Relaxed structures from a DFT study of a single Cu adatom on Cu(111) with Ga in a quarter of its top layer

They can include metastable forms and reference structures, such as a clean host or a free molecule. Learned potentials proposed many of the starting structures, and made any amorphous part.

A clean slab (Cu60Ga4), relaxed in r2SCAN+rVV10 with the first 32 atoms held:
64
Lattice="10.0709 0 0 5.0354 8.7217 0 0 0 21.7" pbc="T T F"
Cu 1.259 0.727 2
Cu 3.777 0.727 2
Cu 6.294 0.727 2
Cu 8.812 0.727 2
Cu 2.518 2.907 2
Cu 5.035 2.907 2
Cu 7.553 2.907 2
Cu 10.071 2.907 2
Cu 3.777 5.088 2
Cu 6.294 5.088 2
Cu 8.812 5.088 2
Cu 11.33 5.088 2
Cu 5.035 7.268 2
Cu 7.553 7.268 2
Cu 10.071 7.268 2
Cu 12.589 7.268 2
Cu 2.518 1.454 4.056
Cu 5.035 1.454 4.056
Cu 7.553 1.454 4.056
Cu 10.071 1.454 4.056
Cu 3.777 3.634 4.056
Cu 6.294 3.634 4.056
Cu 8.812 3.634 4.056
Cu 11.33 3.634 4.056
Cu 5.035 5.814 4.056
Cu 7.553 5.814 4.056
Cu 10.071 5.814 4.056
Cu 12.589 5.814 4.056
Cu 6.294 7.995 4.056
Cu 8.812 7.995 4.056
Cu 11.33 7.995 4.056
Cu 13.848 7.995 4.056
Cu -0.001 -0.001 6.105
Cu 2.518 -0.001 6.105
Cu 5.035 -0.001 6.105
Cu 7.554 -0.001 6.105
Cu 1.259 2.181 6.105
Cu 3.777 2.18 6.095
Cu 6.294 2.181 6.105
Cu 8.812 2.18 6.095
Cu 2.517 4.36 6.105
Cu 5.036 4.36 6.105
Cu 7.552 4.36 6.105
Cu 10.072 4.36 6.105
Cu 3.777 6.542 6.105
Cu 6.294 6.541 6.095
Cu 8.812 6.542 6.105
Cu 11.33 6.541 6.095
Cu 3.777 0.728 8.159
Cu 8.812 0.728 8.159
Cu 2.519 2.906 8.159
Cu 5.034 2.906 8.159
Cu 7.554 2.906 8.159
Cu 10.069 2.906 8.159
Cu 6.294 5.089 8.159
Cu 11.33 5.089 8.159
Cu 5.037 7.267 8.159
Cu 7.552 7.267 8.159
Cu 10.072 7.267 8.159
Cu 12.587 7.267 8.159
Ga 1.259 0.727 8.342
Ga 6.294 0.727 8.342
Ga 3.777 5.088 8.342
Ga 8.812 5.088 8.342

A clean slab (Cu60Ga4), relaxed in PBEsol with the first 32 atoms held:
64
Lattice="10.08 0 0 5.04 8.7295 0 0 0 21.7195" pbc="T T F"
Cu 1.26 0.727 2.002
Cu 3.78 0.727 2.002
Cu 6.3 0.727 2.002
Cu 8.82 0.727 2.002
Cu 2.52 2.91 2.002
Cu 5.04 2.91 2.002
Cu 7.56 2.91 2.002
Cu 10.08 2.91 2.002
Cu 3.78 5.092 2.002
Cu 6.3 5.092 2.002
Cu 8.82 5.092 2.002
Cu 11.34 5.092 2.002
Cu 5.04 7.275 2.002
Cu 7.56 7.275 2.002
Cu 10.08 7.275 2.002
Cu 12.6 7.275 2.002
Cu 2.52 1.455 4.059
Cu 5.04 1.455 4.059
Cu 7.56 1.455 4.059
Cu 10.08 1.455 4.059
Cu 3.78 3.637 4.059
Cu 6.3 3.637 4.059
Cu 8.82 3.637 4.059
Cu 11.34 3.637 4.059
Cu 5.04 5.82 4.059
Cu 7.56 5.82 4.059
Cu 10.08 5.82 4.059
Cu 12.6 5.82 4.059
Cu 6.3 8.002 4.059
Cu 8.82 8.002 4.059
Cu 11.34 8.002 4.059
Cu 13.86 8.002 4.059
Cu -0.001 0 6.108
Cu 2.521 0 6.108
Cu 5.039 0 6.108
Cu 7.561 0 6.108
Cu 1.26 2.183 6.108
Cu 3.78 2.182 6.101
Cu 6.3 2.183 6.108
Cu 8.82 2.182 6.101
Cu 2.519 4.364 6.108
Cu 5.041 4.364 6.108
Cu 7.559 4.364 6.108
Cu 10.081 4.364 6.108
Cu 3.78 6.548 6.108
Cu 6.3 6.547 6.101
Cu 8.82 6.548 6.108
Cu 11.34 6.547 6.101
Cu 3.78 0.729 8.163
Cu 8.82 0.729 8.163
Cu 2.521 2.909 8.163
Cu 5.039 2.909 8.163
Cu 7.561 2.909 8.163
Cu 10.079 2.909 8.163
Cu 6.3 5.094 8.163
Cu 11.34 5.094 8.163
Cu 5.041 7.274 8.163
Cu 7.559 7.274 8.163
Cu 10.081 7.274 8.163
Cu 12.599 7.274 8.163
Ga 1.26 0.727 8.349
Ga 6.3 0.727 8.349
Ga 3.78 5.092 8.349
Ga 8.82 5.092 8.349

A clean slab (Cu60Ga4), relaxed in RPBE with the first 32 atoms held:
64
Lattice="10.3891 0 0 5.1946 8.9972 0 0 0 22.3857" pbc="T T F"
Cu 1.299 0.75 2.063
Cu 3.896 0.75 2.063
Cu 6.493 0.75 2.063
Cu 9.091 0.75 2.063
Cu 2.597 2.999 2.063
Cu 5.194 2.999 2.063
Cu 7.792 2.999 2.063
Cu 10.389 2.999 2.063
Cu 3.896 5.248 2.063
Cu 6.493 5.248 2.063
Cu 9.091 5.248 2.063
Cu 11.688 5.248 2.063
Cu 5.195 7.498 2.063
Cu 7.792 7.498 2.063
Cu 10.389 7.498 2.063
Cu 12.986 7.498 2.063
Cu 2.597 1.5 4.184
Cu 5.195 1.5 4.184
Cu 7.792 1.5 4.184
Cu 10.389 1.5 4.184
Cu 3.896 3.749 4.184
Cu 6.493 3.749 4.184
Cu 9.091 3.749 4.184
Cu 11.688 3.749 4.184
Cu 5.195 5.998 4.184
Cu 7.792 5.998 4.184
Cu 10.389 5.998 4.184
Cu 12.986 5.998 4.184
Cu 6.493 8.248 4.184
Cu 9.091 8.248 4.184
Cu 11.688 8.248 4.184
Cu 14.285 8.248 4.184
Cu -0.001 0 6.29
Cu 2.598 0 6.29
Cu 5.194 0 6.29
Cu 7.792 0 6.29
Cu 1.299 2.25 6.29
Cu 3.896 2.249 6.285
Cu 6.493 2.25 6.29
Cu 9.091 2.249 6.285
Cu 2.597 4.498 6.29
Cu 5.195 4.498 6.29
Cu 7.791 4.498 6.29
Cu 10.39 4.498 6.29
Cu 3.896 6.749 6.29
Cu 6.493 6.748 6.285
Cu 9.091 6.749 6.29
Cu 11.688 6.748 6.285
Cu 3.896 0.751 8.411
Cu 9.091 0.751 8.411
Cu 2.598 2.998 8.411
Cu 5.194 2.998 8.411
Cu 7.793 2.998 8.411
Cu 10.388 2.998 8.411
Cu 6.493 5.25 8.411
Cu 11.688 5.25 8.411
Cu 5.196 7.497 8.411
Cu 7.791 7.497 8.411
Cu 10.39 7.497 8.411
Cu 12.985 7.497 8.411
Ga 1.299 0.75 8.606
Ga 6.493 0.75 8.606
Ga 3.896 5.248 8.606
Ga 9.091 5.248 8.606
